Relaxed structures from a DFT study of V on Ag's site in Ag (Fm-3m)

They can include metastable forms and reference structures, such as a clean host or a free molecule. Learned potentials proposed many of the starting structures, and made any amorphous part.

A periodic cell (Ag215V, net moment 3.6 μB), relaxed in r2SCAN:
216
Lattice="0 12.314 12.314 12.314 0 12.314 12.314 12.314 0" pbc="T T T"
V 0 0 0
Ag 2.045 2.045 0
Ag 4.105 4.105 0
Ag 6.157 6.157 0
Ag 8.209 8.209 0
Ag 10.269 10.269 0
Ag 2.045 0 2.045
Ag 0 2.045 2.045
Ag 12.314 10.269 2.045
Ag 10.269 12.314 2.045
Ag 4.104 2.053 2.053
Ag 2.053 4.104 2.053
Ag 6.157 4.105 2.052
Ag 4.105 6.157 2.052
Ag 8.209 6.157 2.052
Ag 6.157 8.209 2.052
Ag 10.261 8.21 2.053
Ag 8.21 10.261 2.053
Ag 4.105 0 4.105
Ag 2.053 2.053 4.104
Ag 6.157 2.052 4.105
Ag 0 4.105 4.105
Ag 4.105 4.105 4.105
Ag 8.21 4.104 4.104
Ag 2.052 6.157 4.105
Ag 6.157 6.157 4.104
Ag 10.262 6.157 4.105
Ag 4.104 8.21 4.104
Ag 8.209 8.209 4.105
Ag 12.314 8.209 4.105
Ag 6.157 10.262 4.105
Ag 10.261 10.261 4.104
Ag 14.367 10.261 4.104
Ag 8.209 12.314 4.105
Ag 12.314 12.314 4.101
Ag 10.261 14.367 4.104
Ag 6.157 0 6.157
Ag 4.105 2.052 6.157
Ag 8.209 2.052 6.157
Ag 2.052 4.105 6.157
Ag 6.157 4.104 6.157
Ag 10.262 4.105 6.157
Ag 0 6.157 6.157
Ag 4.104 6.157 6.157
Ag 8.21 6.157 6.157
Ag 12.314 6.157 6.157
Ag 2.052 8.209 6.157
Ag 6.157 8.21 6.157
Ag 10.262 8.209 6.157
Ag 14.366 8.209 6.157
Ag 4.105 10.262 6.157
Ag 8.209 10.262 6.157
Ag 12.314 10.262 6.155
Ag 16.419 10.262 6.157
Ag 6.157 12.314 6.157
Ag 10.262 12.314 6.155
Ag 14.366 12.314 6.155
Ag 8.209 14.366 6.157
Ag 12.314 14.366 6.155
Ag 10.262 16.419 6.157
Ag 8.209 0 8.209
Ag 6.157 2.052 8.209
Ag 10.261 2.053 8.21
Ag 4.104 4.104 8.21
Ag 8.209 4.105 8.209
Ag 12.314 4.105 8.209
Ag 2.052 6.157 8.209
Ag 6.157 6.157 8.21
Ag 10.262 6.157 8.209
Ag 14.366 6.157 8.209
Ag 0 8.209 8.209
Ag 4.105 8.209 8.209
Ag 8.21 8.21 8.21
Ag 12.314 8.209 8.209
Ag 16.418 8.21 8.21
Ag 2.053 10.261 8.21
Ag 6.157 10.262 8.209
Ag 10.262 10.262 8.21
Ag 14.366 10.262 8.21
Ag 18.471 10.262 8.209
Ag 4.105 12.314 8.209
Ag 8.209 12.314 8.209
Ag 12.314 12.314 8.209
Ag 16.419 12.314 8.209
Ag 6.157 14.366 8.209
Ag 10.262 14.366 8.21
Ag 14.366 14.366 8.21
Ag 8.21 16.418 8.21
Ag 12.314 16.419 8.209
Ag 10.262 18.471 8.209
Ag 10.269 0 10.269
Ag 12.314 2.045 10.269
Ag 8.21 2.053 10.261
Ag 6.157 4.105 10.262
Ag 10.261 4.104 10.261
Ag 14.367 4.104 10.261
Ag 4.105 6.157 10.262
Ag 8.209 6.157 10.262
Ag 12.314 6.155 10.262
Ag 16.419 6.157 10.262
Ag 2.053 8.21 10.261
Ag 6.157 8.209 10.262
Ag 10.262 8.21 10.262
Ag 14.366 8.21 10.262
Ag 18.471 8.209 10.262
Ag 0 10.269 10.269
Ag 4.104 10.261 10.261
Ag 8.21 10.262 10.262
Ag 12.314 10.262 10.262
Ag 16.418 10.262 10.262
Ag 20.524 10.261 10.261
Ag 2.045 12.314 10.269
Ag 6.155 12.314 10.262
Ag 10.262 12.314 10.262
Ag 14.366 12.314 10.262
Ag 18.473 12.314 10.262
Ag 4.104 14.367 10.261
Ag 8.21 14.366 10.262
Ag 12.314 14.366 10.262
Ag 16.418 14.366 10.262
Ag 6.157 16.419 10.262
Ag 10.262 16.418 10.262
Ag 14.366 16.418 10.262
Ag 8.209 18.471 10.262
Ag 12.314 18.473 10.262
Ag 10.261 20.524 10.261
Ag 10.269 2.045 12.314
Ag 8.209 4.105 12.314
Ag 12.314 4.101 12.314
Ag 6.157 6.157 12.314
Ag 10.262 6.155 12.314
Ag 14.366 6.155 12.314
Ag 4.105 8.209 12.314
Ag 8.209 8.209 12.314
Ag 12.314 8.209 12.314
Ag 16.419 8.209 12.314
Ag 2.045 10.269 12.314
Ag 6.155 10.262 12.314
Ag 10.262 10.262 12.314
Ag 14.366 10.262 12.314
Ag 18.473 10.262 12.314
Ag 4.101 12.314 12.314
Ag 8.209 12.314 12.314
Ag 12.314 12.314 12.314
Ag 16.419 12.314 12.314
Ag 20.527 12.314 12.314
Ag 6.155 14.366 12.314
Ag 10.262 14.366 12.314
Ag 14.366 14.366 12.314
Ag 18.473 14.366 12.314
Ag 8.209 16.419 12.314
Ag 12.314 16.419 12.314
Ag 16.419 16.419 12.314
Ag 10.262 18.473 12.314
Ag 14.366 18.473 12.314
Ag 12.314 20.527 12.314
Ag 10.261 4.104 14.367
Ag 8.209 6.157 14.366
Ag 12.314 6.155 14.366
Ag 6.157 8.209 14.366
Ag 10.262 8.21 14.366
Ag 14.366 8.21 14.366
Ag 4.104 10.261 14.367
Ag 8.21 10.262 14.366
Ag 12.314 10.262 14.366
Ag 16.418 10.262 14.366
Ag 6.155 12.314 14.366
Ag 10.262 12.314 14.366
Ag 14.366 12.314 14.366
Ag 18.473 12.314 14.366
Ag 8.21 14.366 14.366
Ag 12.314 14.366 14.366
Ag 16.418 14.366 14.366
Ag 20.524 14.367 14.367
Ag 10.262 16.418 14.366
Ag 14.366 16.418 14.366
Ag 18.471 16.419 14.366
Ag 12.314 18.473 14.366
Ag 16.419 18.471 14.366
Ag 14.367 20.524 14.367
Ag 10.262 6.157 16.419
Ag 8.21 8.21 16.418
Ag 12.314 8.209 16.419
Ag 6.157 10.262 16.419
Ag 10.262 10.262 16.418
Ag 14.366 10.262 16.418
Ag 8.209 12.314 16.419
Ag 12.314 12.314 16.419
Ag 16.419 12.314 16.419
Ag 10.262 14.366 16.418
Ag 14.366 14.366 16.418
Ag 18.471 14.366 16.419
Ag 12.314 16.419 16.419
Ag 16.418 16.418 16.418
Ag 20.523 16.419 16.419
Ag 14.366 18.471 16.419
Ag 18.471 18.471 16.418
Ag 16.419 20.523 16.419
Ag 10.262 8.209 18.471
Ag 8.209 10.262 18.471
Ag 12.314 10.262 18.473
Ag 10.262 12.314 18.473
Ag 14.366 12.314 18.473
Ag 12.314 14.366 18.473
Ag 16.419 14.366 18.471
Ag 14.366 16.419 18.471
Ag 18.471 16.418 18.471
Ag 16.418 18.471 18.471
Ag 20.524 18.471 18.471
Ag 18.471 20.524 18.471
Ag 10.261 10.261 20.524
Ag 12.314 12.314 20.527
Ag 14.367 14.367 20.524
Ag 16.419 16.419 20.523
Ag 18.471 18.471 20.524
Ag 20.523 20.523 20.523
